Relaxed surfaces of Fe2O3 (Pbcn)

Miller indices refer to the conventional cell with roughly a = 7.5 Å, b = 5.2 Å, c = 5.3 Å. A slab's termination, or an adsorbate's site, needn't be the most stable one. Unless it was free, the lattice is the bulk crystal's, which may come from another functional.

A (100) slab with CO added as an adsorbate (CFe8O13), relaxed in r2SCAN with the first 10 atoms held:
22
Lattice="5.0204 0 0 0 5.214 0 0 0 20.1408" pbc="T T F"
O 4.552 1.913 5.876
O 0.468 4.52 5.876
Fe 3.95 0.203 6.289
Fe 1.071 2.81 6.289
O 2.248 1.372 6.861
O 2.773 3.979 6.861
Fe 3.667 2.533 7.745
Fe 1.353 5.139 7.745
O 4.53 0.497 8.183
O 0.49 3.104 8.183
O 2.028 0.508 9.452
O 3.01 3.11 9.474
Fe 1.173 2.54 9.886
Fe 3.864 5.109 9.885
O 4.762 1.357 10.749
O 0.276 3.98 10.776
Fe 1.44 0.212 11.319
Fe 3.6 2.782 11.44
O 2.022 1.914 11.801
O 2.968 4.527 11.77
C 4.741 2.886 13.426
O 0.277 3.246 14.334

A (100) slab with CO added as an adsorbate (CFe8O13), relaxed in r2SCAN with the first 10 atoms held:
22
Lattice="5.0204 0 0 0 5.214 0 0 0 20.1408" pbc="T T F"
O 4.552 1.913 5.876
O 0.468 4.52 5.876
Fe 3.95 0.203 6.289
Fe 1.071 2.81 6.289
O 2.248 1.372 6.861
O 2.773 3.979 6.861
Fe 3.667 2.533 7.745
Fe 1.353 5.139 7.745
O 4.53 0.497 8.183
O 0.49 3.104 8.183
O 2.022 0.501 9.454
O 3.005 3.106 9.462
Fe 1.163 2.532 9.892
Fe 3.863 5.131 9.893
O 4.761 1.367 10.772
O 0.266 3.977 10.779
Fe 1.439 0.204 11.336
Fe 3.59 2.806 11.375
O 2.041 1.913 11.771
O 2.975 4.524 11.761
O 4.683 2.636 13.761
C 0.606 2.478 14.363

A (100) slab with OH added as an adsorbate (Fe8HO13, net moment 3 μB), relaxed in r2SCAN+U with the first 6 atoms held:
22
Lattice="5.0699 0 0 0 5.2414 0 0 0 20.1347" pbc="T T F"
O 4.592 1.944 5.895
O 0.48 4.565 5.893
Fe 3.963 0.2 6.277
Fe 1.108 2.823 6.277
O 2.279 1.364 6.849
O 2.792 3.984 6.853
Fe 3.746 2.528 7.716
Fe 1.324 5.151 7.739
O 4.539 0.529 8.176
O 0.536 3.143 8.164
O 1.984 0.543 9.49
O 3.104 3.14 9.461
Fe 1.244 2.522 9.877
Fe 3.828 5.178 9.917
O 0.296 4.033 10.734
O 4.844 1.364 10.81
Fe 1.346 0.238 11.416
Fe 3.686 2.84 11.375
O 2.931 4.582 11.65
O 2.087 1.891 11.675
O 0.779 0.012 13.091
H 1.557 5.002 13.608

A (100) slab with OH added as an adsorbate (Fe8HO13, net moment 1 μB), relaxed in r2SCAN+U with the first 6 atoms held:
22
Lattice="5.0699 0 0 0 5.2414 0 0 0 20.1347" pbc="T T F"
O 4.592 1.944 5.895
O 0.48 4.565 5.893
Fe 3.963 0.2 6.277
Fe 1.108 2.823 6.277
O 2.279 1.364 6.849
O 2.792 3.984 6.853
Fe 3.745 2.532 7.709
Fe 1.328 5.144 7.749
O 4.534 0.521 8.192
O 0.536 3.129 8.176
O 3.068 3.16 9.43
O 1.964 0.537 9.478
Fe 1.261 2.449 9.882
Fe 3.774 5.194 9.905
O 4.797 1.396 10.845
O 0.215 3.912 10.779
Fe 3.733 2.869 11.337
Fe 1.293 0.134 11.736
O 2.241 1.969 11.674
O 3.044 4.493 11.691
O 0.674 5.204 13.439
H 1.332 5.119 14.135

A (100) slab with OH added as an adsorbate (Fe8HO13, net moment 1 μB), relaxed in r2SCAN+U with the first 6 atoms held:
22
Lattice="5.0699 0 0 0 5.2414 0 0 0 20.1347" pbc="T T F"
O 4.592 1.944 5.895
O 0.48 4.565 5.893
Fe 3.963 0.2 6.277
Fe 1.108 2.823 6.277
O 2.279 1.364 6.849
O 2.792 3.984 6.853
Fe 3.743 2.533 7.72
Fe 1.335 5.146 7.746
O 4.542 0.533 8.182
O 0.532 3.142 8.164
O 3.073 3.142 9.447
O 1.998 0.526 9.503
Fe 1.231 2.51 9.899
Fe 3.849 5.168 9.888
O 0.214 3.991 10.721
O 4.849 1.351 10.798
Fe 3.694 2.84 11.349
Fe 1.346 0.206 11.534
O 2.089 2.003 11.697
O 2.997 4.635 11.661
O 0.811 5.148 13.243
H 1.584 5.136 13.821

A (100) slab with OH added as an adsorbate (Fe8HO13, net moment 1 μB), relaxed in r2SCAN+U with the first 6 atoms held:
22
Lattice="5.0699 0 0 0 5.2414 0 0 0 20.1347" pbc="T T F"
O 4.592 1.944 5.895
O 0.48 4.565 5.893
Fe 3.963 0.2 6.277
Fe 1.108 2.823 6.277
O 2.279 1.364 6.849
O 2.792 3.984 6.853
Fe 3.746 2.532 7.709
Fe 1.327 5.144 7.747
O 4.535 0.523 8.19
O 0.538 3.13 8.176
O 3.072 3.164 9.427
O 1.963 0.538 9.474
Fe 1.263 2.449 9.878
Fe 3.77 5.193 9.903
O 4.796 1.393 10.84
O 0.219 3.909 10.784
Fe 3.735 2.866 11.334
Fe 1.291 0.13 11.735
O 2.244 1.961 11.664
O 3.041 4.488 11.692
O 0.672 5.234 13.439
H 1.323 5.226 14.147

A (100) slab with O added as an adsorbate (Fe8O13, net moment 2 μB), relaxed in r2SCAN+U with the first 6 atoms held:
21
Lattice="5.0699 0 0 0 5.2414 0 0 0 20.1347" pbc="T T F"
O 4.592 1.944 5.895
O 0.48 4.565 5.893
Fe 3.963 0.2 6.277
Fe 1.108 2.823 6.277
O 2.279 1.364 6.849
O 2.792 3.984 6.853
Fe 3.748 2.535 7.724
Fe 1.336 5.144 7.742
O 4.554 0.531 8.164
O 0.536 3.149 8.164
O 3.086 3.156 9.449
O 2.006 0.528 9.531
Fe 1.249 2.519 9.889
Fe 3.885 5.186 9.901
O 4.832 1.419 10.733
O 0.307 4.039 10.717
Fe 3.69 2.839 11.364
Fe 1.419 0.192 11.464
O 2.088 1.951 11.698
O 3.082 4.594 11.678
O 0.768 5.194 13.057

A (100) slab with O added as an adsorbate (Fe8O13), relaxed in r2SCAN+U with the first 6 atoms held:
21
Lattice="5.0699 0 0 0 5.2414 0 0 0 20.1347" pbc="T T F"
O 4.592 1.944 5.895
O 0.48 4.565 5.893
Fe 3.963 0.2 6.277
Fe 1.108 2.823 6.277
O 2.279 1.364 6.849
O 2.792 3.984 6.853
Fe 3.731 2.533 7.733
Fe 1.346 5.142 7.749
O 4.556 0.531 8.158
O 0.514 3.137 8.171
O 2.012 0.462 9.497
O 3.038 3.162 9.488
Fe 3.845 5.115 9.809
Fe 1.19 2.503 9.926
O 0.152 3.961 10.739
O 4.763 1.297 10.785
Fe 3.657 2.748 11.393
Fe 1.271 0.197 11.505
O 2.013 1.957 11.667
O 3.151 4.502 12.111
O 2.007 4.572 12.981

A (100) slab with O added as an adsorbate (Fe8O13, net moment 2 μB), relaxed in r2SCAN+U with the first 6 atoms held:
21
Lattice="5.0699 0 0 0 5.2414 0 0 0 20.1347" pbc="T T F"
O 4.592 1.944 5.895
O 0.48 4.565 5.893
Fe 3.963 0.2 6.277
Fe 1.108 2.823 6.277
O 2.279 1.364 6.849
O 2.792 3.984 6.853
Fe 3.744 2.527 7.716
Fe 1.326 5.15 7.741
O 4.537 0.527 8.173
O 0.534 3.14 8.174
O 1.982 0.546 9.472
O 3.102 3.137 9.47
Fe 1.241 2.488 9.884
Fe 3.805 5.164 9.888
O 4.834 1.341 10.804
O 0.261 4.008 10.771
Fe 3.677 2.818 11.383
Fe 1.315 0.197 11.53
O 2.903 4.596 11.633
O 2.072 1.894 11.69
O 0.777 0.007 13.03

A (100) slab with O added as an adsorbate (Fe8O13), relaxed in r2SCAN+U with the first 6 atoms held:
21
Lattice="5.0699 0 0 0 5.2414 0 0 0 20.1347" pbc="T T F"
O 4.592 1.944 5.895
O 0.48 4.565 5.893
Fe 3.963 0.2 6.277
Fe 1.108 2.823 6.277
O 2.279 1.364 6.849
O 2.792 3.984 6.853
Fe 3.749 2.534 7.708
Fe 1.328 5.143 7.749
O 4.539 0.527 8.185
O 0.54 3.137 8.169
O 3.075 3.158 9.417
O 1.95 0.522 9.518
Fe 1.269 2.469 9.874
Fe 3.799 5.198 9.905
O 0.217 3.93 10.749
O 4.801 1.415 10.815
Fe 3.734 2.876 11.343
Fe 1.321 0.145 11.605
O 2.232 1.999 11.66
O 3.062 4.511 11.667
O 0.822 5.213 13.123

A (100) slab with O2H added as an adsorbate (Fe8HO14, net moment 1 μB), relaxed in r2SCAN+U with the first 6 atoms held:
23
Lattice="5.0699 0 0 0 5.2414 0 0 0 20.1347" pbc="T T F"
O 4.592 1.944 5.895
O 0.48 4.565 5.893
Fe 3.963 0.2 6.277
Fe 1.108 2.823 6.277
O 2.279 1.364 6.849
O 2.792 3.984 6.853
Fe 3.733 2.524 7.747
Fe 1.335 5.152 7.719
O 4.549 0.514 8.167
O 0.523 3.145 8.176
O 2.018 0.544 9.462
O 3.064 3.131 9.481
Fe 1.235 2.529 9.881
Fe 3.864 5.13 9.9
O 4.846 1.351 10.742
O 0.274 3.965 10.794
Fe 1.413 0.19 11.33
Fe 3.756 2.828 11.475
O 3.014 4.579 11.7
O 2.059 1.942 11.835
H 2.318 2.028 13.155
O 4.1 2.471 13.516
O 2.954 2.139 14.064

A (100) slab with O2H added as an adsorbate (Fe8HO14, net moment 3 μB), relaxed in r2SCAN+U with the first 6 atoms held:
23
Lattice="5.0699 0 0 0 5.2414 0 0 0 20.1347" pbc="T T F"
O 4.592 1.944 5.895
O 0.48 4.565 5.893
Fe 3.963 0.2 6.277
Fe 1.108 2.823 6.277
O 2.279 1.364 6.849
O 2.792 3.984 6.853
Fe 3.743 2.526 7.715
Fe 1.328 5.152 7.741
O 4.541 0.526 8.175
O 0.532 3.142 8.17
O 1.992 0.551 9.479
O 3.093 3.132 9.461
Fe 1.234 2.517 9.886
Fe 3.826 5.168 9.905
O 4.846 1.349 10.805
O 0.272 4.009 10.765
Fe 1.346 0.226 11.432
Fe 3.672 2.835 11.366
O 2.918 4.577 11.638
O 2.074 1.903 11.727
O 0.74 0.008 13.123
O 1.714 0.25 14.091
H 1.81 1.218 14.055

A (100) slab with O2H added as an adsorbate (Fe8HO14, net moment 1 μB), relaxed in r2SCAN+U with the first 6 atoms held:
23
Lattice="5.0699 0 0 0 5.2414 0 0 0 20.1347" pbc="T T F"
O 4.592 1.944 5.895
O 0.48 4.565 5.893
Fe 3.963 0.2 6.277
Fe 1.108 2.823 6.277
O 2.279 1.364 6.849
O 2.792 3.984 6.853
Fe 3.739 2.525 7.736
Fe 1.332 5.156 7.737
O 4.541 0.501 8.166
O 0.53 3.149 8.166
O 2.003 0.559 9.511
O 3.087 3.146 9.469
Fe 1.273 2.487 9.811
Fe 3.802 5.112 9.912
O 4.857 1.341 10.669
O 0.31 3.914 10.822
Fe 1.31 0.159 11.513
Fe 3.891 2.821 11.521
O 2.992 4.547 11.733
O 2.135 1.985 11.836
H 1.638 2.481 12.497
O 0.259 0.734 13.253
O 4.728 1.887 13.298

A (100) slab with O2H added as an adsorbate (Fe8HO14, net moment 3 μB), relaxed in r2SCAN+U with the first 6 atoms held:
23
Lattice="5.0699 0 0 0 5.2414 0 0 0 20.1347" pbc="T T F"
O 4.592 1.944 5.895
O 0.48 4.565 5.893
Fe 3.963 0.2 6.277
Fe 1.108 2.823 6.277
O 2.279 1.364 6.849
O 2.792 3.984 6.853
Fe 3.754 2.535 7.726
Fe 1.32 5.148 7.727
O 4.527 0.537 8.177
O 0.545 3.137 8.159
O 1.941 0.523 9.481
O 3.093 3.147 9.489
Fe 1.273 2.501 9.889
Fe 3.789 5.205 9.889
O 0.192 3.98 10.652
O 4.833 1.396 10.832
Fe 3.789 2.93 11.378
Fe 1.315 0.202 11.506
O 2.228 1.998 11.651
O 2.982 4.582 11.71
O 4.651 3.044 12.981
H 4.191 4.857 13.058
O 5.053 4.403 13.219
